Relaxed structures from a DFT study of interstitial H in a stack of amorphous ZrO2 between Pt(111) electrodes

They can include metastable forms and reference structures, such as a clean host or a free molecule. Learned potentials proposed many of the starting structures, and made any amorphous part.

A periodic cell (HO90Pt75Zr45), relaxed in r2SCAN:
211
Lattice="10.0476 0 0 0.3865 10.0402 0 0.5247 0.1948 28.5587" pbc="T T T"
Pt 5.518 2.539 0.045
Pt 8.247 3.205 0.043
Pt 0.84 3.835 0.006
Pt 6.262 5.236 0.022
Pt 4.374 7.191 0.025
Pt 3.571 4.536 0.061
Pt 9 5.827 0.127
Pt 5.163 9.902 0.107
Pt 7.039 7.898 0.217
Pt 1.696 0.709 2.232
Pt 1.306 8.1 2.187
Pt 9.038 0.047 2.271
Pt 4.333 1.444 2.302
Pt 7.087 2.094 2.326
Pt 9.775 2.727 2.344
Pt 2.418 3.417 2.324
Pt 5.154 4.115 2.325
Pt 3.192 6.095 2.309
Pt 4.007 8.775 2.347
Pt 7.837 4.763 2.388
Pt 0.541 5.426 2.373
Pt 5.911 6.774 2.407
Pt 8.658 7.429 2.4
Pt 6.725 9.507 2.373
Pt 1.278 2.278 4.543
Pt 2.809 7.66 4.539
Pt 3.2 0.279 4.587
Pt 5.925 0.982 4.572
Pt 8.625 1.615 4.585
Pt 3.978 2.985 4.556
Pt 6.701 3.645 4.603
Pt 9.41 4.327 4.607
Pt 2.056 4.988 4.625
Pt 4.763 5.668 4.583
Pt 5.562 8.343 4.6
Pt 8.282 9.021 4.613
Pt 0.907 9.646 4.584
Pt 7.515 6.337 4.661
Pt 10.195 7.019 4.659
Pt 10.179 1.179 6.847
Pt 2.808 1.823 6.804
Pt 5.533 2.519 6.805
Pt 0.918 3.848 6.832
Pt 3.609 4.545 6.841
Pt 6.322 5.202 6.834
Pt 4.368 7.249 6.792
Pt 5.153 9.914 6.803
Pt 7.495 0.55 6.907
Pt 8.243 3.195 6.852
Pt 1.676 6.562 6.9
Pt 7.092 7.911 6.853
Pt 2.379 9.209 6.909
Pt 9.04 5.855 6.96
Pt 9.73 8.547 7.008
Pt 4.362 1.415 9.127
Pt 9.754 2.753 9.111
Pt 2.47 3.366 9.145
Pt 5.154 4.046 9.099
Pt 3.263 6.145 9.123
Pt 5.909 6.765 9.07
Pt 3.98 8.835 9.107
Pt 6.641 9.464 9.143
Pt 7.8 4.686 9.21
Pt 0.502 5.381 9.156
Pt 1.239 8.144 9.245
Pt 8.973 0.139 9.253
Pt 1.673 0.791 9.29
Pt 7.023 2.083 9.267
Pt 8.514 7.386 9.301
O 0.938 5.133 11.156
O 9.275 0.408 11.324
O 3.628 6.507 11.342
O 0.91 7.915 11.268
H 5.392 3.772 11.504
O 8.063 6.95 11.459
Zr 2.807 4.581 11.652
Zr 5.789 6.531 11.678
O 3.348 0.092 11.891
Zr 1.203 1.439 12.033
Zr 9.122 4.969 11.967
Zr 2.779 8.337 12.034
O 4.996 4.469 12.063
Zr 7.839 1.726 12.229
O 9.796 2.846 12.173
Zr 9.191 8.61 12.24
O 7.318 9.757 12.217
O 7.511 3.8 12.402
O 2.696 2.75 12.554
O 5.101 8.044 12.869
O 1.392 9.734 12.986
Zr 5.028 0.2 13.056
O 5.848 2.027 13.071
O 9.753 5.935 13.503
O 6.474 5.96 13.469
O 2.448 5.057 13.606
O 2.453 7.707 13.899
Zr 6.18 3.961 14.034
O 8.32 1.245 14.073
O 9.293 8.518 14.173
O 1.168 1.712 14.424
O 3.551 0.3 14.612
Zr 2.487 3.256 14.652
Zr 1.199 6.276 14.863
Zr 5.672 7.34 14.87
O 6.31 9.461 14.939
Zr 1.98 9.635 15.023
O 4.501 3.333 15.063
O 7.85 3.853 15.219
O 0.676 4.048 15.324
Zr 9.377 2.354 15.447
O 5.647 5.44 15.755
O 7.43 7.312 15.794
Zr 8.323 9.318 15.765
O 9.923 0.294 16.004
O 1.423 7.939 16.121
O 2.571 5.524 16.309
O 4.341 7.939 16.258
Zr 4.927 10.043 16.514
Zr 7.633 5.447 16.664
O 9.626 5.812 16.839
O 7.738 1.141 16.871
O 2.642 3.053 16.855
O 2.594 0.149 17.098
Zr 4.545 4.136 17.084
O 9.838 2.626 17.422
O 4.866 1.741 17.46
Zr 1.027 4.382 17.5
O 8.991 8.656 17.539
O 6.512 3.89 17.606
Zr 2.741 7.405 17.629
O 6.175 9.168 17.887
Zr 9.653 0.43 18.102
O 4.359 5.903 18.294
O 1.466 6.181 18.512
O 7.568 6.402 18.501
Zr 2.81 1.826 18.626
Zr 6.72 1.961 18.593
Zr 9.694 7.181 18.823
O 1.105 8.678 18.779
Zr 5.672 7.663 19.081
O 4.3 3.321 19.192
O 1.725 3.53 19.208
O 1.101 0.994 19.315
O 3.722 8.183 19.29
O 8.231 0.631 19.508
O 9.643 5.183 19.746
O 7.506 3.211 19.969
O 3.366 0.757 20.321
O 5.88 1.155 20.26
Zr 4.199 4.984 20.301
Zr 7.697 5.062 20.293
O 5.92 5.969 20.324
Zr 2.135 9.345 20.525
O 8.661 7.967 20.55
O 6.046 8.549 20.926
O 2.453 5.481 21.01
Zr 0.95 4.118 21.056
Zr 7.618 9.842 21.116
O 1.056 7.637 21.28
Zr 4.449 1.761 21.699
O 2.272 2.744 21.783
O 0.664 0.265 21.927
O 4.947 3.738 21.88
O 3.346 8.687 22.136
O 8.158 5.578 22.19
O 4.437 6.404 22.187
O 9.757 3.064 22.335
Zr 9.415 7.306 22.455
O 6.012 0.655 22.688
O 10.621 5.485 22.706
Zr 2.386 6.739 22.71
Zr 5.153 8.287 22.788
O 8.196 8.934 23.036
Zr 1.149 1.654 23.133
O 3.377 1.339 23.507
Zr 5.123 5.016 23.55
Zr 9.035 4.328 23.799
O 2.995 4.963 23.818
O 1.004 7.867 23.863
O 6.905 4.025 24.029
O 6.019 6.809 24.093
O 8.963 1.272 24.206
O 3.599 7.549 24.517
Zr 7.137 0.222 24.619
O 9.037 6.248 24.554
O 5.447 9.361 24.605
O 0.901 3.327 24.839
O 1.425 0.536 25.129
Zr 3.789 0.91 25.384
O 5.76 1.739 25.366
O 4.736 4.551 25.549
Zr 1.901 8.402 25.53
Zr 2.577 4.425 25.685
O 8.606 3.577 25.848
Zr 5.337 7.64 25.835
O 7.321 8.487 25.85
Zr 9.802 1.815 25.963
Zr 6.544 3.582 26.018
Zr 8.596 7.006 26.27
O 3.155 2.53 26.416
O 2.109 6.326 26.375
O 8.073 0.839 26.488
O 6.825 5.829 26.524
O 10.13 8.397 26.491
O 3.698 9.177 26.469
Pt 7.951 0.724 28.52
Pt 0.644 1.384 28.547
Pt 3.34 2.107 28.462
Pt 2.167 6.633 28.455
Pt 10.321 8.72 28.536
Pt 3.042 9.405 28.469

A periodic cell (HO90Pt75Zr45), relaxed in r2SCAN:
211
Lattice="10.0476 0 0 0.3865 10.0402 0 0.5247 0.1948 28.5587" pbc="T T T"
Pt 5.515 2.537 0.049
Pt 8.241 3.197 0.044
Pt 0.835 3.826 0.016
Pt 6.259 5.233 0.029
Pt 4.366 7.184 0.034
Pt 3.571 4.532 0.074
Pt 8.991 5.817 0.132
Pt 5.158 9.897 0.112
Pt 7.033 7.893 0.223
Pt 1.691 0.704 2.228
Pt 1.301 8.094 2.195
Pt 9.029 0.039 2.281
Pt 4.328 1.442 2.304
Pt 7.082 2.092 2.335
Pt 9.767 2.719 2.348
Pt 2.41 3.413 2.334
Pt 5.147 4.11 2.341
Pt 3.188 6.089 2.324
Pt 4.001 8.772 2.349
Pt 7.829 4.757 2.395
Pt 0.535 5.425 2.375
Pt 5.902 6.765 2.416
Pt 8.653 7.42 2.401
Pt 6.721 9.503 2.375
Pt 1.268 2.275 4.547
Pt 2.806 7.66 4.545
Pt 3.194 0.283 4.581
Pt 5.922 0.984 4.575
Pt 8.614 1.612 4.599
Pt 3.971 2.987 4.568
Pt 6.693 3.647 4.622
Pt 9.406 4.322 4.606
Pt 2.051 4.987 4.635
Pt 4.755 5.663 4.61
Pt 5.557 8.343 4.6
Pt 8.274 9.015 4.62
Pt 0.9 9.643 4.585
Pt 7.506 6.333 4.666
Pt 10.188 7.013 4.669
Pt 10.171 1.181 6.849
Pt 2.798 1.83 6.798
Pt 5.522 2.535 6.833
Pt 0.916 3.854 6.834
Pt 4.37 7.251 6.799
Pt 5.153 9.922 6.792
Pt 7.487 0.562 6.93
Pt 8.239 3.196 6.858
Pt 3.616 4.546 6.888
Pt 6.307 5.196 6.864
Pt 1.68 6.562 6.914
Pt 7.089 7.908 6.855
Pt 2.371 9.211 6.897
Pt 9.045 5.857 6.959
Pt 9.721 8.551 7.019
Pt 4.318 1.391 9.109
Pt 9.766 2.759 9.114
Pt 3.276 6.165 9.135
Pt 5.918 6.781 9.085
Pt 3.976 8.844 9.084
Pt 6.636 9.452 9.14
Pt 2.454 3.359 9.155
Pt 5.12 4.076 9.235
Pt 7.837 4.718 9.169
Pt 0.537 5.375 9.182
Pt 1.231 8.145 9.245
Pt 8.973 0.148 9.267
Pt 1.659 0.789 9.28
Pt 7.024 2.07 9.295
Pt 8.524 7.393 9.313
H 6.04 3.029 10.311
O 0.975 5.109 11.171
O 3.58 6.553 11.235
O 9.269 0.415 11.332
O 0.922 7.933 11.261
O 8.145 6.946 11.394
Zr 2.914 4.566 11.692
Zr 5.771 6.439 11.739
O 3.761 10.107 11.866
Zr 9.15 4.973 11.989
Zr 1.192 1.457 12.082
Zr 2.788 8.331 12.071
O 9.785 2.847 12.217
O 7.315 9.733 12.221
Zr 7.828 1.736 12.258
O 7.495 3.813 12.34
O 4.904 4.699 12.337
Zr 9.202 8.609 12.251
O 2.718 2.73 12.568
O 5.05 7.992 12.895
O 1.396 9.734 12.992
Zr 5.037 0.184 13.056
O 5.855 2.01 13.087
O 9.746 5.952 13.517
O 6.69 6.052 13.48
O 2.374 5.049 13.605
Zr 6.119 4.013 13.941
O 2.429 7.705 13.923
O 8.329 1.214 14.083
O 9.317 8.512 14.19
O 1.16 1.718 14.415
O 3.548 0.26 14.606
Zr 2.471 3.273 14.661
Zr 1.173 6.277 14.886
Zr 5.704 7.338 14.864
O 6.321 9.46 14.937
Zr 1.971 9.635 15.037
O 4.486 3.331 15.054
O 7.85 3.857 15.182
O 0.655 4.045 15.348
Zr 9.346 2.371 15.458
O 5.641 5.433 15.701
O 7.435 7.328 15.836
Zr 8.334 9.328 15.763
O 9.93 0.307 16.021
O 1.431 7.946 16.145
O 2.568 5.516 16.304
O 4.388 7.927 16.301
Zr 4.934 10.036 16.511
Zr 7.641 5.427 16.618
O 9.635 5.829 16.83
O 7.74 1.153 16.868
O 2.634 3.049 16.858
O 2.605 0.146 17.1
Zr 4.554 4.121 17.054
O 4.865 1.75 17.44
O 9.823 2.639 17.438
Zr 1.023 4.378 17.511
O 8.993 8.671 17.544
O 6.516 3.891 17.58
Zr 2.755 7.395 17.628
O 6.182 9.212 17.921
Zr 9.656 0.438 18.112
O 4.365 5.883 18.28
O 1.472 6.182 18.514
O 7.572 6.389 18.482
Zr 2.823 1.825 18.622
Zr 6.711 1.961 18.587
Zr 9.696 7.179 18.797
O 1.104 8.681 18.79
Zr 5.682 7.652 19.048
O 4.325 3.302 19.195
O 1.752 3.535 19.214
O 1.112 0.999 19.316
O 3.729 8.162 19.296
O 8.229 0.637 19.511
O 9.654 5.166 19.729
O 7.495 3.22 19.953
O 3.375 0.746 20.317
O 5.887 1.161 20.271
Zr 4.203 4.978 20.282
Zr 7.701 5.069 20.274
O 5.919 5.969 20.317
O 8.672 7.954 20.541
Zr 2.145 9.342 20.521
O 6.053 8.535 20.908
O 2.462 5.471 21.017
Zr 0.955 4.117 21.052
Zr 7.615 9.831 21.104
O 1.072 7.634 21.289
Zr 4.448 1.758 21.695
O 2.274 2.734 21.778
O 0.671 0.258 21.927
O 4.946 3.735 21.878
O 3.356 8.691 22.147
O 8.166 5.572 22.179
O 4.443 6.406 22.186
O 9.763 3.059 22.335
Zr 9.422 7.301 22.444
O 5.995 0.62 22.687
O 10.624 5.482 22.705
Zr 2.394 6.739 22.709
Zr 5.168 8.288 22.773
O 8.195 8.925 23.03
Zr 1.155 1.65 23.128
O 3.377 1.345 23.513
Zr 5.121 5.012 23.541
Zr 9.036 4.327 23.79
O 2.996 4.953 23.816
O 1.004 7.862 23.868
O 6.905 4.023 24.025
O 6.022 6.806 24.092
O 8.955 1.261 24.207
O 3.595 7.53 24.532
Zr 7.132 0.208 24.613
O 9.037 6.243 24.553
O 5.439 9.351 24.61
O 0.903 3.32 24.841
O 1.424 0.529 25.132
Zr 3.787 0.903 25.384
O 5.759 1.732 25.363
O 4.738 4.548 25.548
Zr 1.899 8.393 25.531
Zr 2.578 4.419 25.679
O 8.605 3.571 25.843
Zr 5.331 7.627 25.828
O 7.321 8.48 25.848
Zr 9.798 1.808 25.956
Zr 6.544 3.572 26.007
Zr 8.594 6.999 26.267
O 3.158 2.526 26.422
O 2.103 6.311 26.385
O 8.069 0.835 26.491
O 6.825 5.822 26.532
O 10.13 8.386 26.501
O 3.694 9.17 26.476
Pt 7.943 0.717 28.521
Pt 3.334 2.103 28.465
Pt 2.159 6.622 28.461
Pt 10.316 8.711 28.543
Pt 3.039 9.403 28.47
Pt 0.634 1.375 28.552

A periodic cell (HO90Pt75Zr45), relaxed in r2SCAN:
211
Lattice="10.0476 0 0 0.3865 10.0402 0 0.5247 0.1948 28.5587" pbc="T T T"
Pt 5.519 2.542 0.046
Pt 8.247 3.205 0.039
Pt 0.841 3.834 0.017
Pt 6.263 5.238 0.027
Pt 4.372 7.19 0.03
Pt 3.574 4.538 0.069
Pt 9 5.828 0.135
Pt 5.162 9.903 0.112
Pt 7.038 7.898 0.221
Pt 1.695 0.708 2.226
Pt 1.304 8.097 2.194
Pt 9.034 0.043 2.272
Pt 4.332 1.445 2.304
Pt 7.084 2.093 2.328
Pt 9.772 2.724 2.341
Pt 2.417 3.418 2.331
Pt 5.152 4.114 2.335
Pt 3.195 6.095 2.321
Pt 4.005 8.776 2.348
Pt 7.837 4.759 2.389
Pt 0.544 5.428 2.382
Pt 5.91 6.771 2.412
Pt 8.656 7.427 2.407
Pt 6.723 9.508 2.375
Pt 1.271 2.281 4.542
Pt 2.809 7.664 4.543
Pt 3.194 0.288 4.584
Pt 5.92 0.988 4.578
Pt 8.621 1.619 4.584
Pt 3.976 2.988 4.565
Pt 6.7 3.646 4.609
Pt 9.412 4.326 4.608
Pt 2.062 4.991 4.64
Pt 4.764 5.67 4.599
Pt 5.561 8.347 4.599
Pt 8.279 9.019 4.616
Pt 0.903 9.648 4.581
Pt 7.514 6.33 4.665
Pt 10.194 7.016 4.671
Pt 10.175 1.184 6.842
Pt 2.809 1.838 6.805
Pt 5.527 2.535 6.829
Pt 0.916 3.856 6.835
Pt 6.321 5.207 6.845
Pt 4.371 7.257 6.796
Pt 5.156 9.928 6.803
Pt 7.491 0.549 6.902
Pt 8.239 3.194 6.855
Pt 3.616 4.555 6.869
Pt 1.68 6.569 6.916
Pt 7.095 7.911 6.854
Pt 2.376 9.219 6.894
Pt 9.051 5.86 6.967
Pt 9.73 8.554 7.019
Pt 4.317 1.446 9.148
Pt 9.775 2.767 9.11
Pt 2.471 3.39 9.15
Pt 3.267 6.182 9.135
Pt 5.917 6.778 9.081
Pt 3.965 8.851 9.079
Pt 6.652 9.416 9.146
Pt 5.159 4.099 9.161
Pt 7.817 4.709 9.188
Pt 0.526 5.381 9.188
Pt 9.01 0.141 9.256
Pt 1.672 0.807 9.276
Pt 7.078 2.129 9.259
Pt 8.531 7.385 9.315
Pt 1.235 8.146 9.25
H 5.917 1.044 10.011
O 0.976 5.108 11.172
O 3.585 6.558 11.239
O 9.269 0.415 11.326
O 0.928 7.934 11.267
O 8.149 6.95 11.4
Zr 2.916 4.572 11.695
Zr 5.772 6.443 11.729
O 3.767 10.106 11.874
Zr 9.15 4.97 11.985
Zr 1.2 1.46 12.076
Zr 2.794 8.334 12.077
O 9.791 2.844 12.224
O 7.326 9.73 12.244
Zr 7.838 1.732 12.267
O 7.502 3.804 12.34
O 4.925 4.675 12.275
Zr 9.208 8.61 12.255
O 2.718 2.736 12.572
O 5.053 7.992 12.899
O 1.401 9.741 12.991
Zr 5.04 0.181 13.069
O 5.861 2.006 13.09
O 9.743 5.947 13.516
O 6.673 6.042 13.477
O 2.38 5.059 13.604
Zr 6.118 4.01 13.928
O 2.431 7.711 13.929
O 8.337 1.208 14.089
O 9.342 8.507 14.197
O 1.165 1.721 14.422
O 3.551 0.253 14.614
Zr 2.468 3.281 14.662
Zr 1.166 6.287 14.885
Zr 5.703 7.337 14.868
O 6.324 9.46 14.946
O 4.484 3.338 15.044
Zr 1.97 9.641 15.037
O 7.844 3.853 15.175
O 0.652 4.05 15.346
Zr 9.349 2.374 15.462
O 5.643 5.433 15.704
O 7.44 7.326 15.826
Zr 8.342 9.329 15.758
O 9.933 0.312 16.026
O 1.433 7.953 16.149
O 2.56 5.523 16.299
O 4.402 7.922 16.319
Zr 4.938 10.036 16.519
Zr 7.642 5.425 16.613
O 9.635 5.834 16.825
O 7.743 1.154 16.87
O 2.635 3.054 16.857
O 2.609 0.148 17.106
Zr 4.56 4.116 17.052
O 4.868 1.76 17.43
O 9.824 2.646 17.439
Zr 1.024 4.383 17.51
O 8.991 8.673 17.541
O 6.52 3.892 17.581
Zr 2.753 7.394 17.628
O 6.182 9.224 17.938
Zr 9.654 0.44 18.114
O 4.357 5.873 18.279
O 1.468 6.185 18.515
O 7.569 6.39 18.477
Zr 2.821 1.828 18.621
Zr 6.71 1.96 18.588
Zr 9.692 7.181 18.795
O 1.099 8.685 18.792
Zr 5.678 7.649 19.044
O 4.33 3.293 19.2
O 1.758 3.542 19.212
O 1.11 1.005 19.317
O 3.726 8.156 19.297
O 8.228 0.637 19.513
O 9.651 5.165 19.723
O 7.496 3.219 19.953
O 3.375 0.744 20.313
O 5.886 1.161 20.271
Zr 4.199 4.973 20.28
Zr 7.699 5.068 20.27
O 5.915 5.966 20.311
O 8.67 7.951 20.539
Zr 2.143 9.344 20.52
O 6.051 8.531 20.905
Zr 0.953 4.119 21.049
O 2.46 5.472 21.017
Zr 7.612 9.827 21.102
O 1.071 7.636 21.289
Zr 4.446 1.758 21.69
O 2.273 2.734 21.773
O 0.67 0.259 21.925
O 4.946 3.734 21.878
O 3.355 8.693 22.147
O 8.165 5.571 22.176
O 4.442 6.407 22.184
O 9.763 3.06 22.333
Zr 9.421 7.301 22.443
O 5.988 0.612 22.684
O 10.623 5.483 22.703
Zr 2.394 6.74 22.708
Zr 5.167 8.29 22.772
O 8.195 8.926 23.028
Zr 1.154 1.652 23.125
O 3.375 1.347 23.51
Zr 5.121 5.014 23.538
Zr 9.035 4.328 23.788
O 2.996 4.955 23.813
O 1.004 7.862 23.867
O 6.906 4.024 24.023
O 6.022 6.808 24.089
O 8.953 1.264 24.204
O 3.595 7.531 24.531
Zr 7.132 0.208 24.612
O 9.036 6.244 24.551
O 5.439 9.352 24.611
O 0.902 3.322 24.839
O 1.423 0.53 25.129
Zr 3.786 0.905 25.381
O 5.76 1.733 25.358
O 4.738 4.551 25.545
Zr 1.899 8.394 25.53
Zr 2.579 4.421 25.677
O 8.605 3.572 25.843
Zr 5.329 7.628 25.826
O 7.322 8.481 25.847
Zr 9.798 1.809 25.953
Zr 6.543 3.574 26.005
Zr 8.593 6.999 26.266
O 3.159 2.528 26.419
O 2.102 6.312 26.383
O 8.07 0.834 26.488
O 6.825 5.822 26.53
O 10.13 8.386 26.501
O 3.693 9.173 26.475
Pt 7.948 0.723 28.517
Pt 0.639 1.383 28.546
Pt 3.338 2.108 28.462
Pt 2.164 6.629 28.461
Pt 10.321 8.72 28.54
Pt 3.044 9.41 28.47

A periodic cell (HO90Pt75Zr45), relaxed in r2SCAN:
211
Lattice="10.0476 0 0 0.3865 10.0402 0 0.5247 0.1948 28.5587" pbc="T T T"
Pt 5.53 2.539 0.046
Pt 8.262 3.201 0.041
Pt 0.856 3.833 0.017
Pt 6.28 5.236 0.028
Pt 4.385 7.187 0.03
Pt 3.589 4.534 0.072
Pt 9.014 5.823 0.134
Pt 5.174 9.898 0.113
Pt 7.052 7.892 0.226
Pt 1.711 0.703 2.225
Pt 1.322 8.09 2.194
Pt 9.053 0.039 2.272
Pt 4.346 1.441 2.306
Pt 7.102 2.09 2.325
Pt 9.791 2.72 2.345
Pt 2.434 3.411 2.337
Pt 5.164 4.105 2.34
Pt 3.21 6.088 2.321
Pt 4.022 8.77 2.348
Pt 7.851 4.756 2.389
Pt 0.558 5.418 2.386
Pt 5.926 6.761 2.412
Pt 8.675 7.422 2.409
Pt 6.742 9.503 2.373
Pt 1.292 2.274 4.55
Pt 2.831 7.655 4.543
Pt 3.215 0.28 4.584
Pt 5.939 0.981 4.568
Pt 8.641 1.609 4.579
Pt 3.994 2.98 4.581
Pt 6.719 3.642 4.607
Pt 9.434 4.32 4.611
Pt 2.081 4.981 4.647
Pt 4.783 5.659 4.602
Pt 5.581 8.336 4.596
Pt 8.299 9.01 4.618
Pt 0.924 9.64 4.58
Pt 7.532 6.326 4.668
Pt 10.216 7.009 4.673
Pt 10.198 1.167 6.842
Pt 2.83 1.821 6.818
Pt 5.554 2.527 6.828
Pt 8.282 3.191 6.837
Pt 4.399 7.243 6.793
Pt 5.182 9.921 6.794
Pt 7.515 0.542 6.887
Pt 0.956 3.844 6.855
Pt 3.642 4.539 6.89
Pt 6.34 5.184 6.857
Pt 1.706 6.559 6.916
Pt 7.113 7.894 6.858
Pt 2.403 9.204 6.893
Pt 9.071 5.85 6.966
Pt 9.749 8.541 7.018
Pt 4.422 1.355 9.145
Pt 9.799 2.737 9.114
Pt 3.291 6.169 9.133
Pt 5.938 6.763 9.088
Pt 4.014 8.831 9.076
Pt 6.692 9.442 9.133
Pt 7.099 2.074 9.216
Pt 2.465 3.353 9.19
Pt 5.238 4.083 9.201
Pt 7.864 4.675 9.189
Pt 0.557 5.369 9.183
Pt 1.247 8.128 9.25
Pt 9.013 0.116 9.258
Pt 1.682 0.752 9.272
Pt 8.54 7.358 9.316
H 4.062 2.929 10.01
O 0.941 5.139 11.183
O 3.565 6.576 11.237
O 9.257 0.429 11.325
O 0.915 7.943 11.267
O 8.146 6.958 11.398
Zr 2.866 4.616 11.73
Zr 5.745 6.45 11.731
O 3.352 0.093 11.876
Zr 9.117 4.984 12
Zr 1.176 1.476 12.079
Zr 2.773 8.354 12.08
Zr 7.809 1.745 12.246
O 9.764 2.86 12.22
O 7.301 9.744 12.213
O 7.464 3.815 12.324
O 4.882 4.701 12.308
Zr 9.195 8.628 12.251
O 2.688 2.762 12.579
O 5.03 8.005 12.895
O 1.376 9.755 12.991
Zr 5.022 0.193 13.055
O 5.837 2.017 13.088
O 9.713 5.947 13.538
O 6.663 6.054 13.471
O 2.348 5.078 13.626
Zr 6.094 4.019 13.928
O 2.399 7.723 13.928
O 8.317 1.221 14.07
O 9.314 8.515 14.192
O 1.144 1.729 14.422
O 3.533 0.264 14.607
Zr 2.445 3.288 14.673
Zr 1.132 6.298 14.906
Zr 5.688 7.346 14.862
O 6.308 9.467 14.935
O 4.463 3.346 15.049
Zr 1.954 9.647 15.037
O 7.827 3.862 15.169
O 0.63 4.053 15.356
Zr 9.324 2.378 15.457
O 5.627 5.442 15.7
O 7.422 7.335 15.827
Zr 8.32 9.335 15.76
O 9.911 0.318 16.02
O 1.413 7.964 16.157
O 2.54 5.529 16.306
O 4.375 7.932 16.3
Zr 4.921 10.042 16.509
Zr 7.627 5.434 16.608
O 9.624 5.848 16.818
O 7.723 1.162 16.863
O 2.618 3.06 16.861
O 2.592 0.157 17.101
Zr 4.544 4.126 17.053
O 4.853 1.759 17.431
O 9.802 2.649 17.441
Zr 1.003 4.386 17.52
O 8.978 8.68 17.542
O 6.506 3.898 17.575
Zr 2.742 7.4 17.629
O 6.168 9.218 17.92
Zr 9.643 0.447 18.112
O 4.349 5.885 18.278
O 1.455 6.194 18.518
O 7.56 6.394 18.474
Zr 2.813 1.832 18.621
Zr 6.695 1.968 18.585
Zr 9.68 7.189 18.793
O 1.087 8.692 18.794
Zr 5.669 7.657 19.046
O 4.323 3.302 19.195
O 1.752 3.545 19.214
O 1.1 1.011 19.315
O 3.717 8.168 19.294
O 8.216 0.644 19.508
O 9.643 5.156 19.707
O 7.475 3.226 19.953
O 3.363 0.752 20.316
O 5.874 1.161 20.267
Zr 4.194 4.978 20.282
Zr 7.693 5.074 20.267
O 5.909 5.971 20.31
O 8.66 7.952 20.537
Zr 2.133 9.35 20.52
O 6.043 8.537 20.906
Zr 0.946 4.123 21.05
O 2.454 5.479 21.014
Zr 7.604 9.833 21.101
O 1.061 7.641 21.29
Zr 4.441 1.762 21.692
O 2.266 2.742 21.777
O 0.663 0.265 21.926
O 4.938 3.739 21.878
O 3.347 8.695 22.143
O 8.164 5.574 22.171
O 4.437 6.411 22.184
O 9.756 3.063 22.332
Zr 9.415 7.305 22.445
O 5.986 0.621 22.681
O 10.619 5.486 22.703
Zr 2.388 6.744 22.707
Zr 5.158 8.294 22.774
O 8.193 8.932 23.026
Zr 1.149 1.657 23.128
O 3.372 1.348 23.51
Zr 5.117 5.019 23.54
Zr 9.031 4.33 23.787
O 2.992 4.962 23.815
O 1.001 7.864 23.869
O 6.902 4.029 24.021
O 6.019 6.811 24.088
O 8.955 1.268 24.204
O 9.03 6.248 24.549
O 3.595 7.542 24.525
Zr 7.132 0.212 24.612
O 5.441 9.357 24.61
O 0.901 3.324 24.838
O 1.423 0.533 25.131
Zr 3.787 0.908 25.382
O 5.761 1.736 25.359
O 4.736 4.556 25.546
Zr 1.9 8.399 25.53
Zr 2.578 4.424 25.679
O 8.602 3.574 25.84
Zr 5.332 7.633 25.827
O 7.323 8.481 25.845
Zr 9.798 1.813 25.956
Zr 6.542 3.579 26.006
Zr 8.595 7.001 26.267
O 3.164 2.532 26.418
O 2.111 6.318 26.384
O 8.073 0.832 26.487
O 6.829 5.82 26.53
O 10.133 8.385 26.502
O 3.697 9.175 26.474
Pt 7.959 0.72 28.518
Pt 0.652 1.381 28.544
Pt 3.349 2.105 28.462
Pt 2.181 6.631 28.462
Pt 10.331 8.716 28.541
Pt 3.055 9.408 28.471
